Relaxed structures: Si0.71875Ge0.28125/Si0.25Ge0.75 on Si(110)

Each layer is strained to the substrate's lattice, and an alloy is one quasirandom cell.

A superlattice of the two layers (Ge66Si62), relaxed in r2SCAN:
128
Lattice="7.682 0 0 0 10.864 0 0 0 31.6275" pbc="T T T"
Si 3.873 0.008 1.015
Si 7.649 0.026 0.997
Si 5.74 4.047 0.986
Si 1.943 4.077 0.999
Si 3.851 5.405 0.962
Ge 7.672 5.429 1
Ge 1.918 9.54 1.009
Si 5.763 9.505 0.969
Si 3.846 1.353 2.928
Si 7.677 1.388 2.903
Si 1.935 2.709 2.91
Si 5.747 2.711 2.914
Ge 3.845 6.776 2.917
Si 7.678 6.828 2.924
Si 1.909 8.153 2.939
Si 5.773 8.175 2.911
Si 5.736 4.05 4.833
Ge 0.002 5.398 4.824
Si 1.95 9.508 4.838
Si 5.734 9.52 4.833
Ge 0.006 0.014 4.861
Si 3.838 0.015 4.858
Si 1.947 4.025 4.861
Si 3.84 5.401 4.878
Si 3.822 1.327 6.813
Si 0.021 1.356 6.834
Si 1.929 2.706 6.818
Ge 5.756 2.715 6.809
Si 3.848 6.728 6.815
Ge 7.679 6.774 6.809
Ge 1.961 8.153 6.791
Ge 5.724 8.178 6.808
Si 3.863 0.03 8.77
Si 7.661 0.032 8.765
Si 1.951 4.037 8.763
Si 5.734 4.057 8.784
Ge 0.005 5.41 8.805
Si 3.839 5.411 8.755
Ge 1.925 9.529 8.791
Si 5.758 9.533 8.78
Si 3.845 1.35 10.703
Si 7.679 1.386 10.682
Si 1.937 2.704 10.696
Si 5.746 2.711 10.7
Si -0.001 6.828 10.721
Ge 3.843 6.777 10.721
Si 1.91 8.156 10.731
Si 5.774 8.18 10.704
Ge 0.004 0.015 12.644
Si 3.838 0.007 12.632
Si 1.944 4.033 12.634
Si 5.739 4.052 12.616
Ge 0.002 5.402 12.625
Si 1.946 9.508 12.629
Si 5.738 9.514 12.632
Si 3.84 5.396 12.681
Si 3.816 1.35 14.563
Si 0.027 1.372 14.604
Si 1.928 2.717 14.582
Ge 5.756 2.711 14.581
Si 3.842 6.724 14.621
Ge 0.001 6.755 14.63
Ge 1.958 8.142 14.575
Ge 5.726 8.143 14.584
Ge 0.009 0.03 16.57
Ge 3.834 0.056 16.558
Ge 1.933 4.07 16.568
Ge 5.749 4.098 16.584
Si 0.004 5.434 16.596
Si 3.836 5.48 16.61
Ge 1.936 9.476 16.59
Ge 5.747 9.491 16.602
Ge -0.001 1.346 18.603
Ge 3.842 1.345 18.599
Ge 1.925 2.77 18.632
Ge 5.758 2.757 18.602
Si 3.844 6.727 18.608
Ge 7.678 6.743 18.579
Ge 1.951 8.127 18.598
Ge 5.73 8.148 18.634
Si 1.948 4.1 20.607
Ge 5.73 4.062 20.637
Ge 0.014 5.435 20.617
Si 3.826 5.453 20.589
Si 5.758 9.447 20.638
Ge 1.922 9.481 20.606
Ge 3.877 10.858 20.61
Ge 7.644 10.855 20.61
Ge 3.864 1.37 22.607
Ge 7.658 1.379 22.604
Ge 1.928 2.78 22.585
Si 5.753 2.755 22.621
Ge 3.866 6.751 22.605
Ge 7.653 6.776 22.634
Ge 1.924 8.152 22.617
Si 5.753 8.162 22.597
Ge 3.845 0.032 24.617
Ge 7.677 0.024 24.618
Ge 1.925 4.114 24.623
Ge 5.755 4.084 24.598
Si 3.852 5.475 24.631
Si 7.669 5.453 24.608
Ge 1.928 9.487 24.621
Ge 5.753 9.459 24.601
Ge 3.845 1.348 26.639
Ge 7.679 1.35 26.641
Ge 5.759 2.76 26.631
Si 3.848 6.726 26.621
Ge 7.674 6.744 26.597
Ge 1.951 8.125 26.621
Ge 1.923 2.775 26.663
Ge 5.73 8.146 26.655
Si 1.951 4.092 28.65
Ge 0.015 5.433 28.631
Si 3.825 5.457 28.603
Ge 1.927 9.481 28.629
Ge 7.646 10.856 28.643
Ge 3.877 0.004 28.652
Ge 5.727 4.062 28.67
Si 5.754 9.454 28.656
Ge 1.929 2.768 30.635
Ge 3.871 6.756 30.615
Ge 7.648 6.799 30.629
Ge 1.928 8.164 30.647
Si 5.75 8.197 30.634
Ge 3.87 1.346 30.674
Ge 7.652 1.362 30.651
Si 5.753 2.756 30.662
